Relaxed structures from a DFT study of S substituting for Si at the coincidence interface of Si-terminated CoSi2(111) with β-Si3N4(0001)

They can include metastable forms and reference structures, such as a clean host or a free molecule. Learned potentials proposed many of the starting structures, and made any amorphous part.

A periodic cell (Co20N32SSi63), relaxed in r2SCAN with the first 26 atoms held:
116
Lattice="7.5171 0 0 -3.7586 6.51 0 3.7586 -2.17 27.2728" pbc="T T T"
Si 3.755 2.171 0.519
Si 0.167 2.176 0.615
Si -1.964 5.275 0.615
Si 1.785 5.571 0.615
Si 9.728 -1.459 23.218
Si 5.142 -1.187 23.218
Si 7.67 2.648 23.218
N -0.004 4.341 23.22
N 2.367 0.247 23.263
N 6.115 1.931 23.263
N 2.783 4.335 23.263
N 8.937 -1.884 24.659
N 5.17 -0.29 24.659
N 8.434 2.176 24.659
Si 2.268 1.125 24.775
Si 5.404 1.406 24.775
N 3.755 2.171 24.774
Si 3.593 3.982 24.775
Si 9.295 -1.256 26.278
Si 5.535 -0.913 26.278
Si 7.711 2.172 26.278
Si 3.755 2.171 26.638
Co 7.246 -2.151 27.038
Co 9.51 0.845 27.038
Co 5.784 1.308 27.038
Co -0.004 4.341 27.212
Si 3.7 0.018 2.103
Si 5.64 3.2 2.103
Si 1.918 3.287 2.104
Si 7.511 -0.002 2.198
Co 0.046 2.175 2.864
Co 3.755 2.168 2.878
Co -1.906 5.379 2.866
Co 1.846 5.465 2.866
Si -0.004 4.341 3.622
Si 1.892 1.061 3.659
Si 5.649 1.111 3.658
Si 3.726 4.339 3.658
Si 0.002 2.16 5.169
Si 3.752 2.166 5.186
Si -1.893 5.417 5.169
Si 1.874 5.431 5.169
Co -0.006 4.336 5.9
Co 1.864 1.071 5.956
Co 5.645 1.078 5.954
Co 3.747 4.349 5.954
Si 3.753 -0.007 6.679
Si 1.869 3.253 6.681
Si 5.634 3.253 6.678
Si 7.51 -0.004 6.772
Si 1.849 1.094 8.245
Si 5.625 1.053 8.242
Si -0.009 4.333 8.182
Si 3.772 4.344 8.244
Co 3.715 -0.025 8.97
Co 5.662 3.227 8.969
Co 1.874 3.288 8.971
Co 7.508 -0.005 9.14
Si 0.027 2.221 9.728
Si 3.751 2.164 9.677
Si -1.857 5.361 9.727
Si 1.807 5.421 9.726
Si 3.603 0.01 11.236
Si 5.694 3.116 11.236
Si 1.959 3.376 11.238
S 7.513 -0.002 11.398
Co 3.751 2.166 11.937
Co 5.571 -0.837 12.111
Co 0.24 2.096 12.111
Co 5.448 5.245 12.11
Si -0.006 4.338 12.502
Si 2.129 1.026 12.975
Si 5.549 1.334 12.976
Si 3.578 4.141 12.975
Si 5.251 -1.113 14.396
Si 0.163 2.514 14.397
N -0.004 4.339 14.353
Si 5.849 5.106 14.396
N 2.369 0.279 14.553
N 6.082 1.917 14.552
N 2.81 4.314 14.552
N 5.152 -0.244 15.921
N 0.964 2.166 15.921
N 5.146 4.587 15.921
Si 2.369 1.184 15.989
Si 5.3 1.464 15.989
N 3.754 2.17 15.987
Si 3.593 3.862 15.988
Si 5.133 -1.155 17.389
N 2.351 0.225 17.424
N 6.14 1.928 17.424
Si 0.185 2.638 17.389
N -0.004 4.34 17.366
N 2.771 4.358 17.424
Si 5.944 5.026 17.389
N 5.148 -0.219 18.853
Si 2.38 1.146 18.883
Si 5.328 1.492 18.883
N 0.988 2.158 18.853
N 3.754 2.17 18.888
Si 3.555 3.872 18.883
N 5.127 4.572 18.854
Si 9.697 -1.492 20.314
Si 5.128 -1.145 20.314
N 2.356 0.219 20.34
N 6.144 1.935 20.339
Si 7.714 2.639 20.314
N -0.004 4.34 20.305
N 2.764 4.358 20.34
N 5.156 -0.227 21.777
Si 2.375 1.158 21.8
Si 5.321 1.482 21.8
N 0.978 2.156 21.777
N 3.755 2.171 21.81
Si 3.567 3.871 21.8
N 5.13 4.583 21.777

A periodic cell (Co20N32SSi63), relaxed in r2SCAN with the first 26 atoms held:
116
Lattice="7.5171 0 0 -3.7586 6.51 0 3.7586 -2.17 27.2728" pbc="T T T"
Si 3.755 2.171 0.519
Si 0.167 2.176 0.615
Si -1.964 5.275 0.615
Si 1.785 5.571 0.615
Si 9.728 -1.459 23.218
Si 5.142 -1.187 23.218
Si 7.67 2.648 23.218
N -0.004 4.341 23.22
N 2.367 0.247 23.263
N 6.115 1.931 23.263
N 2.783 4.335 23.263
N 8.937 -1.884 24.659
N 5.17 -0.29 24.659
N 8.434 2.176 24.659
Si 2.268 1.125 24.775
Si 5.404 1.406 24.775
N 3.755 2.171 24.774
Si 3.593 3.982 24.775
Si 9.295 -1.256 26.278
Si 5.535 -0.913 26.278
Si 7.711 2.172 26.278
Si 3.755 2.171 26.638
Co 7.246 -2.151 27.038
Co 9.51 0.845 27.038
Co 5.784 1.308 27.038
Co -0.004 4.341 27.212
Si 3.689 0.024 2.108
Si 5.629 3.212 2.108
Si 1.9 3.304 2.109
Si 7.489 0.008 2.202
Co 0.025 2.193 2.872
Co 3.74 2.185 2.873
Co -1.921 5.388 2.873
Co 1.824 5.472 2.891
Si 1.874 1.076 3.645
Si 5.627 1.125 3.67
Si -0.029 4.353 3.67
Si 3.709 4.352 3.675
Si -0.041 2.194 5.18
Si 3.726 2.191 5.181
Si -1.918 5.444 5.178
Si 1.838 5.446 5.201
Co 1.84 1.113 5.927
Co 5.598 1.115 5.971
Co -0.061 4.357 5.982
Co 3.743 4.357 5.984
Si 3.71 0.027 6.711
Si 7.482 0.031 6.713
Si 1.839 3.286 6.689
Si 5.604 3.263 6.805
Si 1.798 1.18 8.201
Si 5.585 1.09 8.25
Si -0.097 4.355 8.286
Si 3.771 4.376 8.272
Co 3.641 0.04 9.013
Co 7.502 0.051 9.026
Co 1.844 3.399 8.981
Co 5.614 3.183 9.213
Si 3.6 2.182 9.668
Si -1.943 5.432 9.782
Si 1.826 5.588 9.766
Si 0.091 2.181 9.86
Si 1.854 3.6 11.198
Si 3.568 -0.041 11.289
Si 7.581 -0.022 11.356
S 5.192 2.958 11.4
Co 3.273 2.176 11.938
Co 5.52 -0.733 12.14
Co 0.611 2.079 12.219
Co 5.467 5.006 12.151
Si 0.021 4.294 12.547
Si 6.083 1.319 12.821
Si 3.433 4.386 12.898
Si 1.951 0.606 12.969
Si 5.25 -1.107 14.392
Si 0.251 2.517 14.402
N 0.057 4.31 14.426
Si 5.9 4.97 14.434
N 6.127 1.933 14.471
N 2.838 4.347 14.543
N 2.378 0.156 14.581
N 5.179 -0.233 15.903
Si 5.329 1.472 15.918
N 1.002 2.122 15.925
N 3.763 2.138 15.918
N 5.172 4.499 15.944
Si 2.397 1.128 15.97
Si 3.598 3.83 15.966
Si 5.156 -1.158 17.37
N 2.371 0.192 17.422
N 6.153 1.924 17.383
Si 0.209 2.619 17.378
N 0.026 4.324 17.357
N 2.787 4.34 17.404
Si 5.966 4.991 17.396
N 5.171 -0.227 18.837
N 0.996 2.137 18.849
Si 2.391 1.128 18.873
Si 5.343 1.486 18.851
N 3.764 2.156 18.86
Si 3.564 3.859 18.871
N 5.14 4.553 18.857
Si 9.706 -1.501 20.316
Si 5.139 -1.15 20.304
N 2.366 0.211 20.338
N 6.147 1.93 20.322
Si 7.72 2.63 20.306
N 0.006 4.334 20.299
N 2.772 4.347 20.329
N 5.165 -0.231 21.77
Si 2.378 1.155 21.796
Si 5.327 1.48 21.79
N 0.978 2.151 21.775
N 3.758 2.167 21.803
Si 3.57 3.869 21.797
N 5.134 4.579 21.777

A periodic cell (Co20N32SSi63), relaxed in r2SCAN with the first 26 atoms held:
116
Lattice="7.5171 0 0 -3.7586 6.51 0 3.7586 -2.17 27.2728" pbc="T T T"
Si 3.755 2.171 0.519
Si 0.167 2.176 0.615
Si -1.964 5.275 0.615
Si 1.785 5.571 0.615
Si 9.728 -1.459 23.218
Si 5.142 -1.187 23.218
Si 7.67 2.648 23.218
N -0.004 4.341 23.22
N 2.367 0.247 23.263
N 6.115 1.931 23.263
N 2.783 4.335 23.263
N 8.937 -1.884 24.659
N 5.17 -0.29 24.659
N 8.434 2.176 24.659
Si 2.268 1.125 24.775
Si 5.404 1.406 24.775
N 3.755 2.171 24.774
Si 3.593 3.982 24.775
Si 9.295 -1.256 26.278
Si 5.535 -0.913 26.278
Si 7.711 2.172 26.278
Si 3.755 2.171 26.638
Co 7.246 -2.151 27.038
Co 9.51 0.845 27.038
Co 5.784 1.308 27.038
Co -0.004 4.341 27.212
Si 3.701 0.012 2.102
Si 5.644 3.197 2.101
Si 1.917 3.285 2.103
Si 7.511 -0.004 2.198
Co 0.045 2.174 2.869
Co 3.757 2.164 2.869
Co -1.902 5.375 2.867
Co 1.844 5.46 2.87
Si -0.004 4.337 3.639
Si 3.728 4.333 3.647
Si 1.895 1.058 3.651
Si 5.648 1.107 3.657
Si -0.001 2.158 5.177
Si 3.755 2.159 5.174
Si -1.886 5.411 5.171
Si 1.871 5.423 5.175
Co 1.88 1.07 5.939
Co -0.008 4.334 5.93
Co 3.756 4.331 5.932
Co 5.629 1.075 5.952
Si 3.748 -0.012 6.732
Si 7.516 -0.012 6.708
Si 1.875 3.249 6.679
Si 5.634 3.245 6.706
Si 5.603 1.044 8.244
Si 1.866 1.092 8.233
Si -0.023 4.337 8.229
Si 3.785 4.329 8.229
Co 7.512 -0.01 9.002
Co 5.662 3.205 9.011
Co 1.876 3.294 8.959
Co 3.7 -0.032 9.061
Si 3.744 2.167 9.741
Si 0.042 2.143 9.765
Si -1.933 5.374 9.833
Si 1.876 5.457 9.789
Si 1.895 3.338 11.174
Si 3.675 0.037 11.32
Si 7.518 0.036 11.298
Si 5.708 3.079 11.252
Co 3.694 2.207 12.022
Co 0.269 2.132 12.142
Co 5.57 -0.957 12.167
Co 5.369 5.138 12.227
Si -0.045 4.315 12.546
Si 1.982 0.877 12.924
Si 5.661 1.228 12.898
S 3.48 4.214 12.947
Si 5.199 -1.104 14.432
Si 0.157 2.503 14.404
N 0.001 4.322 14.427
Si 5.893 5.087 14.444
N 6.088 1.864 14.518
N 2.353 0.267 14.551
N 2.814 4.386 14.571
N 5.118 -0.239 15.942
N 0.965 2.163 15.924
N 5.157 4.565 15.936
Si 2.367 1.181 15.977
Si 5.298 1.464 15.966
N 3.75 2.173 15.957
Si 3.603 3.86 15.99
Si 5.127 -1.155 17.402
N 2.353 0.224 17.42
N 6.135 1.926 17.41
Si 0.183 2.633 17.39
N -0.004 4.335 17.384
N 2.772 4.361 17.418
Si 5.947 5.025 17.402
N 5.149 -0.218 18.859
Si 2.379 1.145 18.88
Si 5.327 1.493 18.876
N 0.985 2.153 18.853
N 3.752 2.171 18.878
Si 3.553 3.872 18.882
N 5.124 4.573 18.859
Si 9.697 -1.492 20.318
Si 5.127 -1.145 20.319
N 2.358 0.219 20.338
N 6.141 1.937 20.335
Si 7.712 2.638 20.314
N -0.004 4.34 20.308
N 2.762 4.355 20.339
N 5.157 -0.226 21.778
Si 2.375 1.158 21.8
Si 5.321 1.484 21.799
N 0.976 2.154 21.776
N 3.754 2.171 21.807
Si 3.567 3.871 21.8
N 5.129 4.583 21.778

A periodic cell (Co20N32SSi63), relaxed in r2SCAN with the first 26 atoms held:
116
Lattice="7.5171 0 0 -3.7586 6.51 0 3.7586 -2.17 27.2728" pbc="T T T"
Si 3.755 2.171 0.519
Si 0.167 2.176 0.615
Si -1.964 5.275 0.615
Si 1.785 5.571 0.615
Si 9.728 -1.459 23.218
Si 5.142 -1.187 23.218
Si 7.67 2.648 23.218
N -0.004 4.341 23.22
N 2.367 0.247 23.263
N 6.115 1.931 23.263
N 2.783 4.335 23.263
N 8.937 -1.884 24.659
N 5.17 -0.29 24.659
N 8.434 2.176 24.659
Si 2.268 1.125 24.775
Si 5.404 1.406 24.775
N 3.755 2.171 24.774
Si 3.593 3.982 24.775
Si 9.295 -1.256 26.278
Si 5.535 -0.913 26.278
Si 7.711 2.172 26.278
Si 3.755 2.171 26.638
Co 7.246 -2.151 27.038
Co 9.51 0.845 27.038
Co 5.784 1.308 27.038
Co -0.004 4.341 27.212
Si 3.7 0.015 2.101
Si 5.641 3.202 2.101
Si 1.915 3.288 2.102
Si 7.511 -0.002 2.195
Co 0.044 2.177 2.86
Co 3.755 2.169 2.864
Co -1.904 5.379 2.862
Co 1.844 5.463 2.862
Si 1.893 1.062 3.644
Si 5.649 1.111 3.644
Si -0.004 4.341 3.625
Si 3.727 4.338 3.644
Si -0.001 2.164 5.163
Si 3.751 2.166 5.167
Si -1.89 5.417 5.163
Si 1.871 5.427 5.164
Co 1.869 1.078 5.929
Co 5.634 1.08 5.928
Co -0.008 4.336 5.911
Co 3.75 4.34 5.928
Si 3.748 -0.005 6.681
Si 7.509 -0.004 6.719
Si 5.633 3.249 6.68
Si 1.872 3.254 6.681
Si 1.85 1.092 8.213
Si 5.624 1.056 8.212
Si -0.01 4.332 8.202
Si 3.769 4.343 8.213
Co 3.711 -0.021 8.976
Co 7.507 -0.004 9.046
Co 5.659 3.224 8.974
Co 1.878 3.29 8.975
Si 0.037 2.147 9.747
Si 3.751 2.165 9.66
Si -1.928 5.393 9.747
Si 1.868 5.469 9.747
Si 3.565 0.078 11.193
Si 5.65 3.047 11.193
Si 2.033 3.369 11.194
Si 7.509 -0.004 11.439
Co 3.748 2.165 11.954
Co 5.473 -0.862 12.138
Co 0.267 2.186 12.14
S -0.009 4.335 12.098
Co 5.509 5.17 12.139
Si 1.988 0.942 12.939
Si 5.688 1.253 12.94
Si 3.57 4.302 12.939
N 2.324 0.258 14.522
N 6.119 1.886 14.522
Si 0.165 2.63 14.478
N 2.812 4.361 14.523
Si -1.572 5.043 14.478
Si 1.387 5.341 14.479
N -0.006 4.338 14.734
N 3.752 2.169 15.944
N 5.152 -0.224 15.957
Si 2.372 1.167 15.973
Si 5.31 1.474 15.974
N 0.98 2.153 15.956
Si 3.575 3.866 15.974
N 5.125 4.577 15.957
Si 5.122 -1.149 17.416
N 2.366 0.214 17.42
N 6.139 1.946 17.42
Si 0.195 2.643 17.415
N 2.753 4.347 17.421
Si 5.942 5.013 17.415
N -0.006 4.339 17.476
N 5.162 -0.209 18.873
Si 2.386 1.137 18.879
Si 5.331 1.502 18.879
N 0.99 2.139 18.872
N 3.753 2.17 18.883
Si 3.543 3.87 18.88
N 5.109 4.578 18.873
Si 9.696 -1.495 20.322
Si 5.126 -1.143 20.323
N 2.366 0.215 20.343
N 6.141 1.946 20.343
Si 7.716 2.639 20.322
N -0.004 4.34 20.334
N 2.755 4.349 20.344
N 5.16 -0.224 21.785
Si 2.377 1.157 21.796
Si 5.321 1.485 21.797
N 0.978 2.15 21.785
N 3.754 2.17 21.816
Si 3.565 3.87 21.797
N 5.125 4.585 21.785

A periodic cell (Co20N32SSi63), relaxed in r2SCAN with the first 26 atoms held:
116
Lattice="7.5171 0 0 -3.7586 6.51 0 3.7586 -2.17 27.2728" pbc="T T T"
Si 3.755 2.171 0.519
Si 0.167 2.176 0.615
Si -1.964 5.275 0.615
Si 1.785 5.571 0.615
Si 9.728 -1.459 23.218
Si 5.142 -1.187 23.218
Si 7.67 2.648 23.218
N -0.004 4.341 23.22
N 2.367 0.247 23.263
N 6.115 1.931 23.263
N 2.783 4.335 23.263
N 8.937 -1.884 24.659
N 5.17 -0.29 24.659
N 8.434 2.176 24.659
Si 2.268 1.125 24.775
Si 5.404 1.406 24.775
N 3.755 2.171 24.774
Si 3.593 3.982 24.775
Si 9.295 -1.256 26.278
Si 5.535 -0.913 26.278
Si 7.711 2.172 26.278
Si 3.755 2.171 26.638
Co 7.246 -2.151 27.038
Co 9.51 0.845 27.038
Co 5.784 1.308 27.038
Co -0.004 4.341 27.212
Si 3.701 0.015 2.107
Si 5.641 3.202 2.105
Si 1.914 3.29 2.107
Si 7.508 -0.004 2.201
Co 0.042 2.178 2.868
Co 3.755 2.172 2.869
Co -1.904 5.377 2.873
Co 1.842 5.461 2.881
Si 1.891 1.062 3.651
Si 5.646 1.113 3.662
Si -0.008 4.34 3.654
Si 3.726 4.338 3.668
Si -0.005 2.17 5.176
Si 3.752 2.169 5.174
Si -1.891 5.414 5.179
Si 1.869 5.427 5.191
Co 1.871 1.081 5.935
Co 5.629 1.093 5.957
Co -0.016 4.334 5.957
Co 3.757 4.333 5.971
Si 3.75 -0.003 6.696
Si 7.507 0.003 6.711
Si 1.868 3.254 6.701
Si 5.636 3.248 6.758
Si 1.858 1.103 8.211
Si 5.618 1.06 8.246
Si -0.013 4.33 8.25
Si 3.787 4.339 8.259
Co 3.711 -0.016 8.999
Co 7.502 0.008 9.019
Co 1.884 3.307 9.007
Co 5.673 3.212 9.111
Si 3.696 2.144 9.656
Si -1.929 5.445 9.741
Si 0.108 2.123 9.758
Si 1.865 5.471 9.798
Si 3.604 -0.038 11.257
S 5.712 3.049 11.3
Si 1.97 3.352 11.28
Si 7.543 -0.013 11.375
Co 3.809 2.127 11.93
Co 0.216 2.161 12.131
Co 5.511 5.116 12.092
Co 5.549 -0.831 12.154
Si 0.062 4.36 12.562
Si 2.001 0.94 12.854
Si 3.531 4.294 12.928
Si 5.717 1.223 12.973
Si 5.245 -1.113 14.43
Si 0.146 2.543 14.408
N -0.003 4.358 14.418
Si 5.847 5.096 14.389
N 2.294 0.287 14.491
N 2.816 4.332 14.544
N 6.08 1.906 14.551
N 5.143 -0.235 15.935
Si 2.349 1.178 15.944
N 0.958 2.176 15.915
N 5.146 4.573 15.915
Si 5.285 1.47 15.987
N 3.737 2.163 15.961
Si 3.59 3.857 15.975
Si 5.131 -1.155 17.396
N 2.341 0.226 17.396
N 6.131 1.936 17.419
Si 0.181 2.641 17.387
N -0.007 4.343 17.374
N 2.77 4.356 17.415
Si 5.94 5.026 17.382
N 0.984 2.154 18.847
N 5.124 4.574 18.849
N 5.149 -0.218 18.856
Si 2.376 1.143 18.864
Si 5.325 1.494 18.881
N 3.75 2.169 18.877
Si 3.552 3.872 18.876
Si 9.696 -1.492 20.31
Si 5.127 -1.146 20.315
N 2.355 0.22 20.328
N 6.141 1.937 20.337
Si 7.713 2.638 20.311
N -0.005 4.34 20.305
N 2.763 4.355 20.336
N 5.156 -0.227 21.777
Si 2.374 1.156 21.794
Si 5.321 1.483 21.799
N 0.976 2.154 21.775
N 3.754 2.17 21.807
Si 3.567 3.872 21.798
N 5.13 4.585 21.775

A slab (Co20N32SSi63), relaxed in r2SCAN with the first 26 atoms held:
116
Lattice="7.5171 0 0 -3.7586 6.51 0 0 0 38.84" pbc="T T F"
Si 0.153 2.648 15.513
N -0.004 4.341 15.516
Si -1.548 5.051 15.513
Si 1.383 5.323 15.513
N 2.367 0.247 15.559
N 6.115 1.93 15.559
N 2.783 4.335 15.559
N 0.917 2.176 16.954
N -2.339 4.626 16.954
N 1.41 6.22 16.954
Si 2.268 1.125 17.071
Si 5.404 1.406 17.071
N 3.755 2.171 17.07
Si 3.593 3.981 17.071
Si 0.194 2.171 18.574
Si -1.982 5.254 18.574
Si 1.775 5.597 18.574
Si 3.755 2.171 18.934
Co 1.993 0.845 19.334
Co 5.784 1.308 19.334
Co 3.487 4.359 19.334
Co -0.004 4.341 19.508
Si 7.513 0.001 20.088
Si 3.926 0.006 20.184
Si 1.795 3.105 20.184
Si 5.544 3.401 20.184
N -0.004 4.341 6.495
N 2.317 0.265 6.723
N 6.124 1.878 6.723
N 2.824 4.369 6.723
Si -0.03 2.67 6.977
Si -1.438 5.198 6.976
Si 1.456 5.154 6.976
Si 2.369 1.163 8.143
Si 5.32 1.474 8.143
Si 3.575 3.875 8.143
N 3.755 2.171 8.185
N 1.012 2.252 8.243
N -2.321 4.506 8.243
N 1.298 6.265 8.242
N 2.315 0.241 9.671
N 6.145 1.888 9.671
Si 0.178 2.627 9.723
N -0.004 4.341 9.678
N 2.804 4.382 9.671
Si -1.579 5.04 9.723
Si 1.39 5.355 9.722
Si 2.382 1.146 11.143
Si 5.329 1.494 11.142
N 3.755 2.171 11.147
Si 3.554 3.872 11.143
N 0.991 2.161 11.163
N -2.389 4.569 11.163
N 1.386 6.292 11.163
N 2.36 0.224 12.618
N 6.138 1.936 12.618
Si 0.192 2.638 12.617
N -0.004 4.341 12.608
N 2.766 4.352 12.618
Si -1.576 5.023 12.617
Si 1.374 5.362 12.617
Si 2.376 1.156 14.086
Si 5.322 1.484 14.086
N 0.975 2.151 14.074
N 3.755 2.171 14.098
Si 3.565 3.872 14.086
N -2.389 4.587 14.074
N 1.403 6.284 14.074
Si 1.887 1.034 21.676
Si 5.676 1.133 21.673
Si 3.699 4.364 21.672
Si -0.005 4.348 21.768
Co 3.809 0.015 22.449
Co 7.512 0.003 22.444
Co 1.857 3.21 22.442
Co 5.598 3.306 22.446
Si -0.037 2.172 23.222
Si 3.755 2.175 23.224
Si 1.893 5.401 23.228
Si -1.869 5.459 23.23
Si -0.006 0.009 24.757
Si 3.763 0.01 24.763
Si 1.869 3.255 24.756
Si 5.626 3.273 24.758
Co -0.014 2.18 25.505
Co 3.753 2.183 25.523
Co -1.882 5.443 25.522
Co 1.88 5.427 25.52
Si 1.867 1.103 26.294
Si 5.636 1.093 26.293
Si -0.005 4.348 26.297
Si 3.757 4.354 26.311
Si -0.009 2.189 27.802
Si 3.751 2.2 27.825
Si -1.892 5.444 27.821
Si 1.881 5.44 27.819
Co 1.872 1.106 28.595
Co 5.629 1.102 28.595
Co -0.006 4.357 28.596
Co 3.755 4.358 28.626
Si -0.007 0.016 29.386
Si 3.75 0.015 29.366
Si -1.885 3.27 29.387
Si 1.873 3.273 29.386
Si 1.916 1.08 30.851
Si 5.586 1.079 30.851
Si -0.007 4.409 30.853
Si 3.752 4.36 30.929
Co 3.751 0.02 31.701
Co -0.007 0.095 31.692
Co -1.822 3.238 31.692
Co 1.809 3.238 31.692
Si 3.752 2.207 32.298
Si -1.901 5.438 32.3
Si 1.887 5.438 32.301
S -0.006 2.192 32.425

A slab (Co20N32SSi63), relaxed in r2SCAN with the first 26 atoms held:
116
Lattice="7.5171 0 0 -3.7586 6.51 0 0 0 38.84" pbc="T T F"
Si 0.153 2.648 15.513
N -0.004 4.341 15.516
Si -1.548 5.051 15.513
Si 1.383 5.323 15.513
N 2.367 0.247 15.559
N 6.115 1.93 15.559
N 2.783 4.335 15.559
N 0.917 2.176 16.954
N -2.339 4.626 16.954
N 1.41 6.22 16.954
Si 2.268 1.125 17.071
Si 5.404 1.406 17.071
N 3.755 2.171 17.07
Si 3.593 3.981 17.071
Si 0.194 2.171 18.574
Si -1.982 5.254 18.574
Si 1.775 5.597 18.574
Si 3.755 2.171 18.934
Co 1.993 0.845 19.334
Co 5.784 1.308 19.334
Co 3.487 4.359 19.334
Co -0.004 4.341 19.508
Si 7.513 0.001 20.088
Si 3.926 0.006 20.184
Si 1.795 3.105 20.184
Si 5.544 3.401 20.184
N -0.004 4.341 6.496
N 2.316 0.265 6.724
N 6.125 1.878 6.724
N 2.824 4.37 6.724
Si -0.029 2.67 6.978
Si -1.438 5.198 6.978
Si 1.456 5.154 6.978
Si 2.369 1.163 8.144
Si 5.32 1.474 8.144
Si 3.575 3.875 8.144
N 3.755 2.171 8.187
N 1.012 2.252 8.244
N -2.32 4.505 8.244
N 1.297 6.265 8.244
N 2.315 0.241 9.672
N 6.146 1.888 9.672
Si 0.178 2.627 9.724
N -0.004 4.341 9.679
N 2.804 4.383 9.672
Si -1.579 5.04 9.724
Si 1.39 5.355 9.723
Si 2.382 1.146 11.143
Si 5.329 1.494 11.143
N 3.755 2.171 11.148
Si 3.554 3.872 11.143
N 0.991 2.162 11.164
N -2.388 4.569 11.164
N 1.386 6.292 11.164
N 2.36 0.224 12.619
N 6.138 1.936 12.619
Si 0.191 2.638 12.618
N -0.004 4.341 12.609
N 2.766 4.352 12.619
Si -1.576 5.023 12.618
Si 1.374 5.361 12.618
Si 2.376 1.156 14.087
Si 5.322 1.484 14.087
N 0.976 2.151 14.074
N 3.755 2.171 14.099
Si 3.565 3.872 14.087
N -2.39 4.587 14.074
N 1.403 6.284 14.074
Si 1.883 1.031 21.674
Si 5.677 1.131 21.672
Si 3.698 4.365 21.673
Si -0.005 4.346 21.768
Co 3.807 0.011 22.444
Co 1.853 3.208 22.441
Co 5.601 3.304 22.444
Co 7.51 0.004 22.454
Si -0.038 2.172 23.233
Si 3.754 2.174 23.207
Si 1.89 5.399 23.231
Si -1.87 5.456 23.232
Si 3.761 0.002 24.753
Si 7.509 0.007 24.768
Si -1.889 3.272 24.754
Si 1.863 3.254 24.753
Co -0.016 2.188 25.531
Co 3.751 2.177 25.494
Co -1.874 5.436 25.529
Co 1.868 5.42 25.527
Si 1.871 1.098 26.276
Si 5.628 1.088 26.275
Si 3.755 4.348 26.275
Si -0.007 4.35 26.353
Si -0.011 2.194 27.827
Si 3.75 2.186 27.789
Si -1.879 5.44 27.826
Si 1.866 5.436 27.824
Co 1.87 1.102 28.568
Co 5.627 1.097 28.568
Co 3.754 4.353 28.569
Co -0.008 4.355 28.701
Si 3.748 0.081 29.333
Si 1.931 3.235 29.333
Si 5.572 3.231 29.334
Si -0.008 0.013 29.357
Si 1.865 1.098 30.875
Si 5.635 1.098 30.874
S -0.007 4.355 30.9
Si 3.751 4.364 30.876
Co -1.839 3.299 31.641
Co 1.824 3.3 31.64
Co -0.009 6.471 31.64
Co -0.008 0.017 31.654
Si 3.751 2.187 32.243
Si -0.007 2.107 32.41
Si -1.959 5.481 32.41
Si 1.942 5.482 32.411
